Relaxed structures: P-3m1 MgI2(0001) on Pnma Bi2S3(100)

6 cells of MgI2(0001) on 2 of Bi2S3(100), with [11-20] along [010]; the film is strained by +2.8% and −4.1% in the plane and +0.6% along its normal. The learned potential PET-MAD placed the film on the substrate, for up to three pairs of terminations. DFT then relaxed up to 6 Å on each side of the interface, with the rest of the substrate held and the rest of the film rigid, and the same atoms of each slab alone.

The interface (32 Bi, 36 I, 18 Mg and 48 S atoms), relaxed in r2SCAN+rVV10:
134
Lattice="3.9862 0 0 0 22.2035 0 0 0 56" pbc="T T F"
S 0.989 2.112 6.941
S 0.989 13.214 6.941
Bi 2.981 0.486 7.7
Bi 2.981 11.587 7.7
S 2.98 5.05 7.899
S 2.98 16.152 7.899
S 0.99 9.658 8.92
S 0.99 20.76 8.92
Bi 0.987 3.841 9.113
Bi 0.987 14.943 9.113
Bi 2.984 7.551 9.688
Bi 2.984 18.653 9.688
S 2.982 1.465 10.044
S 2.982 12.567 10.044
S 0.989 6.193 10.869
S 0.989 17.295 10.869
Bi 0.99 10.809 11.274
Bi 0.99 21.911 11.274
S 2.984 9.006 11.919
S 2.984 20.107 11.919
S 0.997 3.408 12.733
S 0.997 14.509 12.733
Bi 2.99 5.189 13.346
Bi 2.99 16.29 13.346
S 2.99 0.631 13.783
S 2.99 11.733 13.783
S 0.997 6.979 14.614
S 0.997 18.081 14.614
Bi 0.997 1.936 15.006
Bi 0.997 13.037 15.006
Bi 2.99 9.166 15.337
Bi 2.99 20.268 15.337
S 2.99 4.123 15.728
S 2.99 15.225 15.728
S 0.997 10.471 16.56
S 0.997 21.572 16.56
Bi 0.997 5.913 16.997
Bi 0.997 17.015 16.997
S 2.99 7.694 17.61
S 2.99 18.796 17.61
S 0.997 2.143 18.423
S 0.997 13.245 18.423
Bi 2.99 0.362 19.036
Bi 2.99 11.464 19.036
S 2.99 4.92 19.473
S 2.99 16.021 19.473
S 0.997 9.674 20.304
S 0.997 20.775 20.304
Bi 0.997 3.615 20.695
Bi 0.997 14.717 20.695
Bi 2.99 7.487 21.027
Bi 2.99 18.588 21.027
S 2.99 1.428 21.418
S 2.99 12.53 21.418
S 0.997 6.182 22.25
S 0.997 17.284 22.25
Bi 0.997 10.739 22.686
Bi 0.997 21.841 22.686
S 2.99 8.958 23.299
S 2.99 20.06 23.299
S 1.008 3.454 24.065
S 1.006 14.541 24.141
Bi 3.005 5.26 24.713
Bi 3.003 16.346 24.778
S 3 0.665 25.103
S 2.999 11.746 25.195
S 1.007 7.01 25.944
S 1.005 18.121 25.987
Bi 1.006 1.996 26.291
Bi 1.005 13.092 26.369
Bi 2.998 20.502 26.834
Bi 2.999 9.36 26.929
S 3.001 4.09 27.075
S 2.999 15.234 27.157
S 1.005 21.73 28.06
S 1.006 10.575 28.166
Bi 1.007 5.973 28.274
Bi 1.003 17.178 28.349
S 3 7.606 29.028
S 2.997 18.862 29.011
I 2.978 2.109 31.901
I 0.988 20.588 31.948
I 0.986 5.821 32.001
I 2.978 9.572 32.043
I 0.986 13.21 31.998
I 2.979 16.841 32.02
Mg 0.986 0.833 33.578
Mg 2.98 19.397 33.637
Mg 2.978 4.539 33.652
Mg 0.985 8.341 33.702
Mg 2.978 11.965 33.694
Mg 0.986 15.622 33.715
I 0.985 3.296 35.302
I 2.978 7.016 35.329
I 0.987 18.131 35.316
I 2.979 21.849 35.303
I 0.985 10.752 35.404
I 2.979 14.41 35.391
I 2.975 2.019 38.888
I 0.981 5.72 38.888
I 2.975 9.421 38.888
I 0.981 13.121 38.888
I 2.975 16.822 38.888
I 0.981 20.522 38.888
Mg 0.981 0.786 40.563
Mg 2.975 4.487 40.563
Mg 0.981 8.187 40.563
Mg 2.975 11.888 40.563
Mg 0.981 15.588 40.563
Mg 2.975 19.289 40.563
I 0.981 3.253 42.239
I 2.975 6.953 42.239
I 0.981 10.654 42.239
I 2.975 14.355 42.239
I 0.981 18.055 42.239
I 2.975 21.756 42.239
I 2.966 1.958 45.758
I 0.973 5.658 45.758
I 2.966 9.359 45.758
I 0.973 13.06 45.758
I 2.966 16.76 45.758
I 0.973 20.461 45.758
Mg 0.973 0.725 47.428
Mg 2.966 4.425 47.428
Mg 0.973 8.126 47.428
Mg 2.966 11.826 47.428
Mg 0.973 15.527 47.428
Mg 2.966 19.228 47.428
I 0.976 3.193 49.092
I 2.969 6.893 49.092
I 0.976 10.594 49.092
I 2.969 14.294 49.092
I 0.976 17.995 49.092
I 2.969 21.695 49.092

The strained slab of P-3m1 MgI2(0001) alone (36 I and 18 Mg atoms), relaxed in r2SCAN+rVV10:
54
Lattice="3.9862 0 0 0 22.2035 0 0 0 30.24" pbc="T T F"
I 2.971 2.09 6.592
I 0.975 5.786 6.59
I 2.968 9.487 6.592
I 0.975 13.187 6.592
I 2.971 16.888 6.593
I 0.978 20.591 6.592
Mg 0.977 0.855 8.26
Mg 2.967 4.555 8.26
Mg 0.974 8.253 8.26
Mg 2.967 11.954 8.261
Mg 0.977 15.655 8.261
Mg 2.97 19.357 8.259
I 0.973 3.318 9.931
I 2.968 7.019 9.931
I 0.974 10.715 9.93
I 2.971 14.418 9.931
I 0.978 18.12 9.929
I 2.971 21.821 9.928
I 2.969 2.019 13.446
I 0.976 5.72 13.446
I 2.969 9.42 13.446
I 0.976 13.121 13.446
I 2.969 16.821 13.446
I 0.976 20.522 13.446
Mg 0.976 0.785 15.122
Mg 2.969 4.486 15.122
Mg 0.976 8.187 15.122
Mg 2.969 11.887 15.122
Mg 0.976 15.588 15.122
Mg 2.969 19.288 15.122
I 0.976 3.252 16.798
I 2.969 6.953 16.798
I 0.976 10.654 16.798
I 2.969 14.354 16.798
I 0.976 18.055 16.798
I 2.969 21.756 16.798
I 2.96 1.957 20.317
I 0.967 5.658 20.317
I 2.96 9.359 20.317
I 0.967 13.059 20.317
I 2.96 16.76 20.317
I 0.967 20.46 20.317
Mg 0.968 0.724 21.986
Mg 2.961 4.425 21.986
Mg 0.968 8.126 21.986
Mg 2.961 11.826 21.986
Mg 0.968 15.527 21.986
Mg 2.961 19.227 21.986
I 0.97 3.192 23.65
I 2.963 6.893 23.65
I 0.97 10.593 23.65
I 2.963 14.294 23.65
I 0.97 17.994 23.65
I 2.963 21.695 23.65
